Relaxed structures from a DFT study of the asymmetric 61.9° grain boundary (1 -5 5)/(-7 -1 1) (Σ17) in CsCl-type OsAl

They can include metastable forms and reference structures, such as a clean host or a free molecule. Learned potentials proposed many of the starting structures, and made any amorphous part.

A form of the boundary (146 Al and 146 Os atoms), relaxed in r2SCAN:
292
Lattice="8.4784 0 -0.001 2.1196 15.137 -0.0111 2.1233 5.2429 31.4915" pbc="T T T"
Os 4.241 15.137 -0.001
Os 8.473 15.115 -0.007
Al 4.239 1.461 0.26
Al 8.478 1.461 0.265
Os 2.121 2.973 0.523
Os 6.357 2.973 0.524
Al 4.239 4.474 0.648
Al 8.478 4.474 0.659
Os 2.121 5.921 0.916
Os 6.357 5.921 0.92
Al 4.238 7.401 0.997
Al 8.478 7.402 1.009
Os 2.119 8.894 1.237
Os 6.356 8.894 1.26
Al 4.238 10.425 1.378
Al 8.476 10.424 1.38
Os 2.118 11.907 1.62
Os 6.357 11.906 1.635
Al 4.239 13.358 1.831
Al 8.475 13.358 1.831
Os 6.357 14.774 2.093
Os 10.596 14.774 2.088
Al 6.358 1.149 2.343
Al 2.119 1.15 2.343
Os 4.239 2.695 2.534
Os 8.478 2.697 2.536
Al 2.119 4.17 2.908
Al 6.359 4.17 2.907
Os 4.238 5.645 2.994
Os 8.479 5.644 3.003
Al 2.118 7.111 3.224
Al 6.359 7.102 3.244
Os 4.245 8.621 3.21
Os 8.471 8.622 3.213
Al 2.119 10.137 3.416
Al 6.358 10.161 3.462
Os 4.227 11.64 3.711
Os 8.486 11.639 3.712
Al 2.117 13.032 4.062
Al 6.357 13.034 4.093
Al 4.237 0.834 4.238
Al 8.475 0.844 4.228
Os 4.234 14.491 4.265
Os 8.479 14.491 4.266
Os 2.12 2.296 4.725
Os 6.353 2.297 4.723
Al 4.236 3.852 4.846
Al 8.477 3.843 4.854
Al 4.232 7.016 5.148
Al 8.482 7.02 5.153
Al 4.247 9.841 5.348
Os 2.115 5.442 5.409
Os 6.359 5.436 5.412
Os 2.119 8.517 5.407
Os 6.357 8.503 5.436
Al 8.467 9.842 5.35
Os 2.118 11.126 5.88
Os 6.357 11.137 5.891
Al 4.264 12.613 6.114
Al 8.451 12.613 6.113
Os 8.479 1.64 6.643
Os 4.24 1.678 6.643
Al 4.239 15.472 6.559
Al 8.479 15.473 6.558
Al 6.36 3.346 6.916
Al 2.12 3.351 6.915
Os 6.358 14.047 6.969
Os 10.597 13.969 7.013
Al 4.24 5.419 7.244
Al 8.479 5.416 7.246
Al 2.116 7.438 7.577
Al 6.358 7.367 7.566
Os 4.156 9.595 7.794
Os 8.563 9.592 7.795
Os 2.119 11.554 8.271
Al 6.359 11.664 8.294
Os 4.239 3.159 8.444
Os 8.478 3.153 8.42
Os 2.124 5.133 8.648
Os 6.357 5.117 8.663
Al 4.246 13.715 8.753
Al 8.472 13.714 8.752
Os 4.233 7.311 9.046
Os 8.483 7.304 9.048
Al 6.358 15.709 9.161
Al 10.598 15.728 9.173
Os 6.362 9.311 9.306
Os 2.12 9.26 9.454
Al 2.108 2.733 9.781
Al 6.369 2.723 9.785
Os 4.182 11.296 9.758
Os 8.537 11.296 9.759
Os 6.359 13.368 10.149
Os 10.598 13.382 10.147
Al 4.237 4.965 10.245
Al 8.482 4.95 10.237
Al 6.358 6.94 10.528
Al 2.12 6.884 10.559
Os 4.232 15.47 10.681
Os 8.485 15.469 10.682
Al 4.269 8.999 10.979
Al 8.45 8.997 10.979
Os 4.237 2.412 11.091
Os 8.479 2.419 11.115
Al 6.359 11.043 11.308
Al 2.119 11.061 11.349
Os 2.121 4.54 11.619
Os 6.36 4.552 11.609
Al 4.24 13.128 11.709
Al 8.477 13.128 11.711
Os 8.475 6.649 12.04
Os 4.243 6.652 12.047
Al 6.359 15.171 12.129
Al 10.597 15.193 12.162
Os 2.121 8.698 12.387
Os 6.358 8.701 12.41
Al 2.122 2.153 12.597
Al 6.356 2.161 12.592
Os 4.246 10.788 12.789
Os 8.471 10.787 12.79
Al 4.242 4.224 13.035
Al 8.476 4.233 13.038
Os 6.358 12.841 13.193
Os 10.597 12.848 13.192
Al 2.119 6.329 13.478
Al 6.36 6.326 13.478
Os 4.244 14.916 13.635
Os 8.472 14.92 13.636
Al 4.235 8.424 13.894
Al 8.483 8.421 13.89
Os 6.361 16.991 14.062
Os 10.597 17 14.069
Al 2.12 10.475 14.272
Al 6.359 10.482 14.274
Os 2.119 3.946 14.507
Os 6.359 3.945 14.506
Al 4.24 12.549 14.677
Al 8.476 12.551 14.677
Os 4.239 6.028 14.934
Os 8.48 6.03 14.936
Al 6.358 14.619 15.095
Al 10.597 14.624 15.091
Os 6.36 8.109 15.347
Os 2.12 8.106 15.352
Al 4.24 16.705 15.528
Al 8.478 16.71 15.534
Os 4.241 10.179 15.749
Os 8.477 10.178 15.747
Al 4.24 3.648 15.962
Al 8.477 3.652 15.968
Os 6.358 12.248 16.148
Os 10.598 12.251 16.144
Al 2.121 5.733 16.405
Al 6.359 5.739 16.401
Os 4.238 14.328 16.559
Os 8.479 14.329 16.561
Al 4.241 7.807 16.818
Al 8.477 7.809 16.818
Os 6.359 16.412 16.99
Os 10.599 16.411 16.989
Al 6.359 9.876 17.222
Al 10.598 9.882 17.224
Os 2.121 3.357 17.427
Os 6.356 3.367 17.434
Al 4.234 11.937 17.605
Al 8.483 11.934 17.601
Os 4.245 5.438 17.859
Os 8.473 5.442 17.861
Al 6.357 14.032 18.017
Al 10.599 14.029 18.017
Os 2.12 7.509 18.303
Os 6.36 7.517 18.302
Al 4.242 16.124 18.457
Al 8.475 16.133 18.46
Os 4.247 9.57 18.706
Os 8.472 9.57 18.706
Al 6.362 18.197 18.903
Al 10.595 18.205 18.898
Os 6.359 11.656 19.085
Os 10.597 11.659 19.109
Al 2.12 5.165 19.334
Al 6.359 5.186 19.366
Os 8.474 13.706 19.449
Os 4.243 13.709 19.455
Al 4.241 7.229 19.784
Al 8.478 7.229 19.787
Os 6.358 15.805 19.886
Os 10.597 15.818 19.876
Al 10.599 9.296 20.146
Al 6.359 9.315 20.187
Os 4.238 17.938 20.381
Os 8.481 17.946 20.404
Al 4.267 11.36 20.517
Al 8.449 11.359 20.517
Os 4.233 4.889 20.814
Os 8.486 4.887 20.815
Al 10.598 13.474 20.937
Al 6.36 13.417 20.968
Os 2.12 6.975 21.348
Os 6.359 6.99 21.346
Al 4.236 15.407 21.258
Al 8.48 15.393 21.25
Os 4.18 9.062 21.737
Os 8.536 9.061 21.737
Al 6.349 17.634 21.711
Al 10.61 17.625 21.714
Os 10.598 11.097 22.042
Os 6.356 11.046 22.189
Al 2.12 4.629 22.322
Al 6.36 4.648 22.334
Os 8.485 13.046 22.45
Os 4.235 13.053 22.448
Al 4.246 6.643 22.743
Al 8.472 6.642 22.743
Os 6.361 15.24 22.832
Os 10.593 15.224 22.847
Os 4.24 17.205 23.075
Os 8.478 17.199 23.051
Al 6.358 8.694 23.202
Os 10.599 8.803 23.225
Os 4.155 10.766 23.701
Os 8.562 10.762 23.702
Al 10.602 12.919 23.918
Al 6.36 12.99 23.929
Al 4.238 14.941 24.249
Al 8.478 14.938 24.251
Os 6.36 6.31 24.527
Os 2.12 6.389 24.483
Al 6.358 17.012 24.58
Al 10.598 17.006 24.581
Al 4.239 4.885 24.937
Al 8.479 4.885 24.936
Os 4.238 18.717 24.853
Os 8.478 18.68 24.853
Al 4.267 7.744 25.382
Al 8.453 7.744 25.381
Os 6.36 9.22 25.604
Os 10.599 9.231 25.616
Al 4.251 10.515 26.145
Al 8.47 10.516 26.148
Os 10.599 11.841 26.089
Os 6.361 11.855 26.06
Os 6.359 14.922 26.083
Os 10.602 14.915 26.087
Al 4.236 13.338 26.343
Al 8.486 13.341 26.348
Al 4.241 16.514 26.642
Al 8.481 16.505 26.649
Os 6.364 18.061 26.772
Os 10.597 18.062 26.771
Os 4.239 5.866 27.23
Os 8.484 5.866 27.23
Al 4.242 19.514 27.268
Al 8.481 19.524 27.257
Al 6.361 7.323 27.402
Al 10.6 7.325 27.433
Os 4.232 8.718 27.784
Os 8.491 8.718 27.784
Al 6.36 10.196 28.034
Al 10.599 10.22 28.079
Os 4.247 11.735 28.282
Os 8.473 11.737 28.286
Al 10.6 13.247 28.271
Al 6.359 13.255 28.251
Os 4.239 14.714 28.492
Os 8.48 14.712 28.501
Al 6.359 16.187 28.588
Al 10.598 16.188 28.588
Os 4.239 17.661 28.96
Os 8.478 17.663 28.962
Al 6.36 19.208 29.152
Al 10.599 19.207 29.152
Os 2.121 5.584 29.407
Os 6.361 5.583 29.403
Al 4.243 6.999 29.664
Al 8.479 6.999 29.665
Os 6.361 8.451 29.861
Os 10.6 8.45 29.876
Al 4.242 9.933 30.116
Al 8.48 9.933 30.118
Os 6.361 11.464 30.235
Os 10.598 11.464 30.259
Al 4.24 12.955 30.486
Al 8.48 12.956 30.498
Os 6.361 14.436 30.576
Os 10.597 14.436 30.58
Al 4.24 15.884 30.837
Al 8.479 15.883 30.848
Os 6.361 17.385 30.971
Os 10.597 17.385 30.973
Al 4.239 18.896 31.231
Al 8.479 18.896 31.236

A form of the boundary (148 Al and 148 Os atoms), relaxed in r2SCAN:
296
Lattice="8.4784 0 0 2.1196 15.137 -0.0049 2.1099 -2.2781 31.9059" pbc="T T T"
Os 6.358 0.001 0.013
Al 4.238 1.518 0.246
Al 8.48 1.517 0.245
Os 2.12 3.005 0.481
Os 6.359 3.002 0.489
Al 4.24 4.471 0.72
Al 8.477 4.471 0.72
Os 2.119 5.95 0.898
Os 6.358 5.953 0.897
Al 4.237 7.407 1.089
Al 8.479 7.407 1.084
Os 2.118 8.878 1.219
Os 6.357 8.875 1.218
Al 4.238 10.327 1.381
Al 8.476 10.324 1.381
Os 2.118 11.826 1.589
Os 6.355 11.826 1.589
Al 4.237 13.343 1.794
Al 8.476 13.343 1.803
Os 6.353 14.88 2.076
Os 10.599 14.881 2.077
Al 2.118 1.269 2.319
Al 6.356 1.263 2.331
Os 4.238 2.694 2.637
Os 8.475 2.694 2.636
Al 2.118 4.154 2.834
Al 6.356 4.159 2.836
Os 4.236 5.614 3.039
Os 8.477 5.614 3.038
Al 2.117 7.107 3.186
Al 6.356 7.105 3.189
Os 4.236 8.597 3.375
Os 8.474 8.594 3.366
Al 2.117 10.071 3.529
Al 6.354 10.072 3.529
Os 4.235 11.525 3.609
Os 8.475 11.517 3.613
Al 6.361 13.043 3.807
Al 10.588 13.043 3.807
Os 4.235 14.605 4.053
Os 8.476 14.595 4.068
Al 4.239 0.909 4.523
Al 8.471 0.911 4.525
Os 2.116 2.38 4.765
Os 6.355 2.387 4.769
Al 4.234 3.845 5.105
Al 8.476 3.845 5.105
Os 2.116 5.342 5.156
Os 6.356 5.341 5.161
Al 4.237 6.815 5.289
Al 8.475 6.818 5.285
Os 2.12 8.384 5.474
Os 6.352 8.384 5.474
Al 4.236 9.903 5.602
Al 8.475 9.893 5.585
Al 4.235 12.786 5.638
Al 8.474 12.769 5.635
Os 2.117 11.35 5.964
Os 6.353 11.351 5.967
Os 6.355 14.033 6.175
Os 10.592 14.033 6.177
Al 2.115 0.414 6.418
Al 6.354 0.432 6.408
Os 4.228 1.885 7.137
Os 8.478 1.887 7.139
Al 2.115 3.613 7.054
Al 6.355 3.608 7.061
Al 2.117 6.69 7.295
Al 6.354 6.691 7.298
Os 4.234 8.204 7.513
Os 8.475 8.209 7.501
Os 4.237 5.232 7.556
Os 8.475 5.237 7.557
Os 2.113 9.689 7.79
Os 6.356 9.687 7.791
Os 4.233 12.536 7.991
Al 8.471 12.453 8.102
Al 4.224 -0.598 8.526
Al 8.483 -0.595 8.526
Al 2.114 1.444 8.912
Al 6.354 1.419 8.91
Os 4.235 10.119 9.105
Os 8.474 10.103 9.134
Al 4.236 3.366 9.261
Al 8.472 3.368 9.264
Os 6.328 12.004 9.381
Os 10.617 12.007 9.379
Al 2.112 5.368 9.598
Al 6.352 5.363 9.6
Os 4.234 14.138 9.928
Os 8.473 14.142 9.923
Al 4.234 7.513 10.003
Al 8.473 7.521 9.992
Os 4.22 1.09 10.31
Os 8.487 1.09 10.31
Al 6.352 9.668 10.571
Al 10.594 9.67 10.571
Os 2.117 3.139 10.779
Os 6.352 3.126 10.775
Os 4.233 5.204 11.011
Os 8.471 5.207 11.008
Al 4.233 11.828 11.024
Al 8.473 11.826 11.029
Al 6.358 13.847 11.378
Al 10.588 13.848 11.38
Os 2.112 7.259 11.482
Os 6.356 7.256 11.481
Al 2.114 0.799 11.834
Al 6.353 0.779 11.798
Os 8.473 9.345 11.895
Os 4.232 9.363 11.875
Al 4.233 2.87 12.212
Al 8.475 2.872 12.208
Os 6.351 11.481 12.406
Os 10.594 11.481 12.406
Al 2.112 4.947 12.583
Al 6.354 4.944 12.583
Os 4.235 13.572 12.852
Os 8.473 13.569 12.866
Al 4.235 6.989 12.957
Al 8.472 6.982 12.964
Os 4.24 0.502 13.277
Os 8.466 0.503 13.275
Al 6.35 9.082 13.39
Al 10.595 9.085 13.393
Os 2.113 2.586 13.692
Os 6.354 2.579 13.68
Al 4.233 11.137 13.84
Al 8.474 11.14 13.832
Os 8.473 4.647 14.076
Os 4.233 4.651 14.077
Al 6.351 13.254 14.293
Al 10.596 13.255 14.293
Os 2.117 6.715 14.465
Os 6.352 6.714 14.469
Al 2.115 0.208 14.724
Al 6.353 0.212 14.731
Os 4.235 8.768 14.873
Os 8.472 8.774 14.871
Al 4.237 2.293 15.146
Al 8.47 2.292 15.148
Os 6.356 10.857 15.296
Os 10.591 10.86 15.3
Al 2.115 4.363 15.557
Al 6.353 4.358 15.551
Os 4.233 12.943 15.732
Os 8.474 12.943 15.73
Al 8.475 6.426 15.949
Al 4.233 6.423 15.956
Os 4.234 -0.095 16.176
Os 8.475 -0.095 16.173
Al 10.593 8.485 16.348
Al 6.355 8.49 16.354
Os 2.117 1.989 16.605
Os 6.352 1.991 16.609
Al 4.238 10.557 16.757
Al 8.471 10.556 16.759
Os 4.236 4.075 17.034
Os 8.473 4.08 17.032
Al 6.355 12.636 17.174
Al 10.593 12.641 17.181
Os 6.356 6.135 17.436
Os 10.591 6.133 17.44
Al 2.112 -0.406 17.612
Al 6.357 -0.405 17.612
Os 4.235 8.201 17.829
Os 8.475 8.198 17.828
Al 4.234 1.709 18.073
Al 8.475 1.711 18.065
Os 6.354 10.269 18.225
Os 10.595 10.262 18.213
Al 2.113 3.764 18.512
Al 6.358 3.766 18.515
Os 4.242 12.346 18.631
Os 8.468 12.347 18.629
Al 4.236 5.867 18.941
Al 8.473 5.86 18.948
Os 4.235 -0.72 19.039
Os 8.473 -0.723 19.053
Al 6.355 7.905 19.322
Al 10.596 7.901 19.322
Os 2.114 1.368 19.499
Os 6.357 1.367 19.499
Al 4.233 9.977 19.698
Al 8.476 9.978 19.693
Os 4.235 3.503 20.01
Os 8.476 3.486 20.03
Al 10.594 12.049 20.071
Al 6.355 12.07 20.107
Os 6.353 5.592 20.424
Os 10.596 5.59 20.423
Al 2.12 -0.999 20.525
Al 6.35 -0.998 20.527
Al 4.236 1.022 20.876
Al 8.475 1.02 20.881
Os 4.238 7.641 20.897
Os 8.475 7.645 20.894
Os 6.356 9.722 21.13
Os 10.591 9.709 21.126
Al 2.115 3.178 21.335
Al 6.356 3.181 21.334
Os 4.221 11.758 21.595
Os 8.488 11.759 21.595
Al 4.235 5.327 21.913
Al 8.474 5.335 21.902
Os 4.235 -1.294 21.982
Os 8.474 -1.289 21.977
Al 6.356 7.486 22.306
Al 10.596 7.48 22.307
Os 2.091 0.841 22.526
Os 6.38 0.845 22.525
Al 4.236 9.481 22.641
Al 8.472 9.482 22.644
Os 4.234 2.746 22.771
Os 8.473 2.73 22.8
Al 6.354 11.43 22.995
Al 10.594 11.404 22.993
Al 4.225 13.443 23.379
Al 8.484 13.446 23.379
Al 4.237 0.395 23.803
Os 8.475 0.312 23.915
Os 6.352 3.162 24.115
Os 10.595 3.159 24.115
Os 4.233 7.612 24.349
Os 8.471 7.616 24.35
Os 4.233 4.639 24.404
Os 8.474 4.644 24.392
Al 6.354 6.158 24.607
Al 10.591 6.159 24.61
Al 6.353 9.24 24.844
Os 4.23 10.962 24.767
Os 8.48 10.964 24.768
Al 10.593 9.235 24.852
Al 6.354 12.417 25.497
Al 10.593 12.434 25.487
Os 2.116 -1.184 25.729
Os 6.353 -1.185 25.73
Os 6.355 1.498 25.938
Os 10.591 1.499 25.941
Al 4.234 0.079 26.27
Al 8.473 0.063 26.267
Al 8.472 2.946 26.304
Al 4.234 2.956 26.32
Os 6.356 4.464 26.431
Os 10.588 4.464 26.431
Al 4.234 6.03 26.62
Al 8.471 6.034 26.616
Os 6.352 7.508 26.744
Os 10.592 7.507 26.749
Al 4.232 9.003 26.8
Al 8.474 9.003 26.8
Os 6.353 10.462 27.136
Os 10.592 10.469 27.14
Al 4.237 11.937 27.38
Al 8.469 11.94 27.382
Os 4.232 -1.746 27.837
Os 8.473 -1.756 27.852
Al 2.12 -0.194 28.098
Al 6.347 -0.195 28.098
Os 4.233 1.332 28.292
Os 8.473 1.323 28.296
Al 6.354 2.777 28.376
Al 10.591 2.777 28.376
Os 4.234 4.254 28.539
Os 8.472 4.251 28.53
Al 6.352 5.744 28.716
Al 10.591 5.741 28.72
Os 4.231 7.234 28.867
Os 8.472 7.234 28.866
Al 6.352 8.69 29.07
Al 10.59 8.695 29.071
Os 4.233 10.154 29.269
Os 8.47 10.154 29.268
Al 6.352 11.586 29.574
Al 10.59 11.58 29.586
Os 2.109 -2.033 29.828
Os 6.355 -2.032 29.829
Al 4.232 -0.494 30.102
Al 8.471 -0.495 30.111
Os 6.353 1.022 30.316
Os 10.59 1.022 30.316
Al 4.232 2.524 30.524
Al 8.47 2.521 30.524
Os 6.351 3.973 30.687
Os 10.59 3.971 30.687
Al 4.229 5.442 30.821
Al 8.471 5.441 30.816
Os 6.35 6.896 31.008
Os 10.589 6.899 31.007
Al 4.231 8.378 31.185
Al 8.468 8.378 31.185
Os 6.349 9.846 31.416
Os 10.588 9.844 31.424
Al 4.228 11.332 31.66
Al 8.47 11.331 31.659
Os 6.35 12.848 31.892

A form of the boundary (150 Al and 150 Os atoms), relaxed in r2SCAN:
300
Lattice="8.4784 0 0.0001 2.1196 15.137 -0.001 -2.1233 -4.9798 32.3567" pbc="T T T"
Al 0 0 0
Al 4.239 0 0
Os 2.119 1.441 0.153
Os 6.359 1.441 0.157
Al 4.241 2.886 0.261
Al 8.475 2.886 0.26
Os 2.119 4.349 0.489
Os 6.357 4.358 0.52
Al 4.238 5.882 0.698
Al 8.479 5.879 0.715
Os 6.358 7.437 1.044
Os 2.122 7.456 1.027
Al 4.245 8.995 1.277
Al 8.472 8.989 1.285
Os 2.119 10.426 1.623
Os 6.359 10.432 1.632
Al 4.237 11.899 1.827
Al 8.48 11.906 1.845
Os 2.123 13.358 2.025
Os 6.354 13.355 2.025
Al 2.119 -0.296 2.2
Al 6.358 -0.308 2.192
Os 4.242 1.168 2.312
Os 8.474 1.168 2.314
Al 2.12 2.599 2.469
Al 6.357 2.615 2.497
Os 4.244 4.068 2.491
Os 8.473 4.061 2.496
Al 2.118 5.584 2.655
Al 6.36 5.592 2.733
Os 4.228 7.166 2.979
Os 8.488 7.168 2.99
Al 2.12 8.631 3.458
Al 6.357 8.628 3.47
Os 4.237 10.094 3.739
Os 8.48 10.091 3.741
Al 2.118 11.551 4.082
Al 6.36 11.551 4.096
Os 4.238 13.04 4.166
Os 8.479 13.042 4.18
Al -0.001 -0.615 4.26
Al 4.24 -0.623 4.253
Os 2.126 0.968 4.546
Os 6.354 0.956 4.502
Al 4.266 5.34 4.541
Al 8.449 5.338 4.543
Al 4.24 2.513 4.566
Al 8.477 2.504 4.574
Os 2.117 3.999 4.634
Os 6.359 3.972 4.755
Os 2.119 6.588 5.064
Os 6.358 6.635 5.097
Al 4.254 8.112 5.337
Al 8.461 8.113 5.344
Al 4.239 11.274 6.049
Al 8.476 11.266 6.049
Os 2.118 9.491 6.109
Os 6.356 9.557 6.09
Al 2.113 -0.794 6.32
Al 6.364 -0.748 6.323
Os 0.023 0.739 6.496
Os 4.212 0.741 6.48
Al 6.359 2.357 6.628
Al 2.116 2.569 6.615
Os 2.112 12.875 6.578
Os 6.366 12.909 6.612
Os 4.152 4.937 6.898
Os 8.559 4.938 6.898
Os 2.118 6.827 7.431
Al 6.357 6.915 7.469
Al 4.244 9.003 7.842
Al 8.47 9.004 7.846
Os 0.011 2.574 8.056
Os 4.224 2.566 8.051
Al 2.118 10.938 8.238
Al 6.357 10.929 8.245
Os 6.355 4.49 8.318
Os 2.118 4.481 8.491
Al 4.239 12.928 8.566
Al 8.476 12.934 8.561
Al 4.233 -0.056 8.936
Al 0.001 -0.048 8.944
Os 4.191 6.559 8.875
Os 8.523 6.56 8.875
Os 2.118 8.616 9.259
Os 6.357 8.599 9.262
Al 2.118 2.029 9.497
Al 6.357 2.105 9.489
Os 4.227 10.672 9.727
Os 8.487 10.675 9.729
Al 4.272 4.242 10.027
Al 8.441 4.245 10.029
Os 2.118 12.774 9.965
Os 6.358 12.77 9.964
Os 2.118 -0.33 10.44
Os 6.355 -0.311 10.428
Al 6.357 6.25 10.374
Al 2.118 6.276 10.415
Al 4.236 8.348 10.792
Al 8.477 8.349 10.792
Os -0.009 1.775 10.857
Os 4.244 1.771 10.854
Al 6.356 10.423 11.15
Al 2.118 10.439 11.181
Os 2.117 3.883 11.352
Os 6.357 3.882 11.381
Al 4.237 12.491 11.537
Al 8.476 12.503 11.53
Os 4.245 5.993 11.827
Os 8.469 5.994 11.827
Al -0.005 -0.592 11.916
Al 4.239 -0.595 11.917
Os 2.117 8.068 12.245
Os 6.356 8.063 12.239
Al 2.119 1.5 12.347
Al 6.357 1.495 12.355
Os 8.471 10.138 12.648
Os 4.243 10.135 12.651
Al 0.005 3.564 12.816
Al 4.23 3.563 12.814
Os 2.116 12.206 13.034
Os 6.357 12.2 13.027
Al 2.117 5.668 13.269
Al 6.356 5.678 13.272
Os 2.117 -0.863 13.424
Os 6.357 -0.866 13.426
Al 4.238 7.765 13.704
Al 8.475 7.767 13.702
Os 0.001 1.193 13.839
Os 4.236 1.192 13.84
Al 2.117 9.842 14.107
Al 6.357 9.838 14.108
Os 2.119 3.28 14.279
Os 6.357 3.287 14.274
Al 4.238 11.916 14.504
Al 8.476 11.913 14.505
Os 4.237 5.371 14.72
Os 8.475 5.372 14.721
Al -0.001 -1.164 14.904
Al 4.237 -1.167 14.899
Os 2.118 7.461 15.155
Os 6.358 7.46 15.156
Al 2.119 0.91 15.313
Al 6.358 0.915 15.31
Os 4.237 9.545 15.576
Os 8.477 9.543 15.575
Al -0.004 2.985 15.736
Al 4.24 2.984 15.738
Os 2.119 11.608 15.982
Os 6.356 11.609 15.98
Al 2.118 5.078 16.177
Al 6.357 5.077 16.179
Os 2.119 -1.454 16.376
Os 6.357 -1.454 16.375
Al 4.235 7.171 16.618
Al 8.479 7.17 16.62
Os -0.001 0.612 16.782
Os 4.239 0.61 16.781
Al 2.118 9.24 17.046
Al 6.357 9.245 17.043
Os 2.117 2.694 17.2
Os 6.358 2.694 17.201
Al 4.238 11.321 17.457
Al 8.477 11.319 17.452
Os 0 4.782 17.636
Os 4.238 4.784 17.636
Al 0 -1.759 17.851
Al 4.237 -1.761 17.853
Os 2.119 6.868 18.082
Os 6.356 6.875 18.078
Al 2.118 0.317 18.248
Al 6.358 0.313 18.249
Os 4.24 8.963 18.517
Os 8.474 8.962 18.517
Al 0 2.388 18.654
Al 4.237 2.39 18.652
Os 2.118 11.021 18.93
Os 6.358 11.018 18.932
Al 2.119 4.477 19.084
Al 6.358 4.486 19.087
Os 6.359 -2.051 19.322
Os 2.118 -2.045 19.33
Al 4.245 6.592 19.542
Al 8.47 6.59 19.54
Os 0.004 0.017 19.708
Os 4.232 0.02 19.705
Al 2.119 8.66 20.002
Al 6.357 8.655 20.01
Os 2.119 2.092 20.117
Os 6.358 2.087 20.111
Al 4.236 10.75 20.439
Al 8.481 10.747 20.44
Os 0.006 4.161 20.529
Os 4.23 4.162 20.53
Al 0 -2.349 20.826
Al 4.238 -2.336 20.819
Os 2.119 6.273 20.976
Os 6.358 6.272 21.004
Al 2.119 -0.268 21.206
Al 6.357 -0.284 21.175
Os 4.231 8.384 21.502
Os 8.484 8.38 21.499
Al -0.002 1.806 21.564
Al 4.239 1.807 21.564
Al 6.357 3.879 21.941
Os 2.12 10.465 21.929
Os 6.358 10.485 21.917
Al 2.118 3.905 21.982
Al 0.034 5.91 22.328
Al 4.203 5.913 22.329
Os 2.118 -2.615 22.392
Os 6.358 -2.62 22.392
Os -0.012 -0.521 22.627
Os 4.248 -0.517 22.629
Al 2.118 8.05 22.867
Al 6.357 8.125 22.86
Os 6.357 1.538 23.098
Os 2.118 1.556 23.094
Al 4.243 10.21 23.42
Al 8.474 10.203 23.412
Os -0.048 3.595 23.481
Os 4.284 3.595 23.482
Al 0 -2.78 23.795
Al 4.236 -2.773 23.79
Os 6.358 5.674 23.865
Os 2.12 5.665 24.038
Al 2.118 -0.774 24.111
Al 6.357 -0.783 24.118
Os 4.251 7.588 24.306
Os 8.465 7.581 24.3
Al 0.006 1.151 24.511
Al 4.231 1.152 24.515
Al 2.118 3.24 24.887
Os 6.358 3.328 24.925
Os -0.084 5.217 25.458
Os 4.323 5.218 25.459
Os 2.109 -2.755 25.744
Al 6.36 7.586 25.741
Al 2.116 7.798 25.728
Os 6.363 -2.72 25.778
Os 4.263 9.414 25.876
Os 8.452 9.415 25.86
Al 2.111 10.903 26.034
Al 6.363 10.949 26.036
Os 6.357 0.664 26.248
Al -0.001 -1.111 26.307
Al 4.236 -1.12 26.308
Os 2.119 0.598 26.267
Al 0.014 2.042 27.012
Al 4.222 2.043 27.019
Os 2.117 3.52 27.259
Os 6.357 3.567 27.293
Os 2.117 6.182 27.602
Os 6.358 6.156 27.722
Al 0.026 4.817 27.814
Al 4.209 4.814 27.815
Al 4.235 7.642 27.791
Al -0.001 7.651 27.783
Os 6.35 9.187 27.811
Os 2.122 9.199 27.854
Al 4.235 10.778 28.104
Al 8.477 10.77 28.097
Os -0.004 -2.887 28.176
Os 4.237 -2.885 28.19
Al 2.115 -1.397 28.261
Al 6.358 -1.396 28.274
Os -0.005 0.064 28.615
Os 4.238 0.061 28.617
Al 2.118 1.527 28.886
Al 6.355 1.524 28.898
Os -0.013 2.987 29.367
Os 4.247 2.988 29.377
Al 2.116 4.563 29.623
Al 6.357 4.571 29.701
Os 0.002 6.094 29.86
Os 4.232 6.087 29.865
Al 2.118 7.54 29.86
Al 6.355 7.556 29.887
Os 0.002 8.986 30.042
Os 4.234 8.987 30.044
Al 2.118 10.463 30.164
Al 6.357 10.451 30.156
Os 2.121 -3.2 30.331
Os 6.352 -3.203 30.331
Al -0.004 -1.751 30.511
Al 4.239 -1.744 30.529
Os 2.117 -0.277 30.725
Os 6.357 -0.271 30.734
Al 0.003 1.166 31.071
Al 4.23 1.159 31.08
Os 2.118 2.718 31.312
Os 6.353 2.699 31.329
Al -0.003 4.276 31.641
Al 4.238 4.273 31.658
Os 2.118 5.797 31.837
Os 6.357 5.806 31.867
Al 0 7.269 32.096
Al 4.234 7.269 32.096
Os 2.117 8.714 32.2
Os 6.356 8.714 32.204
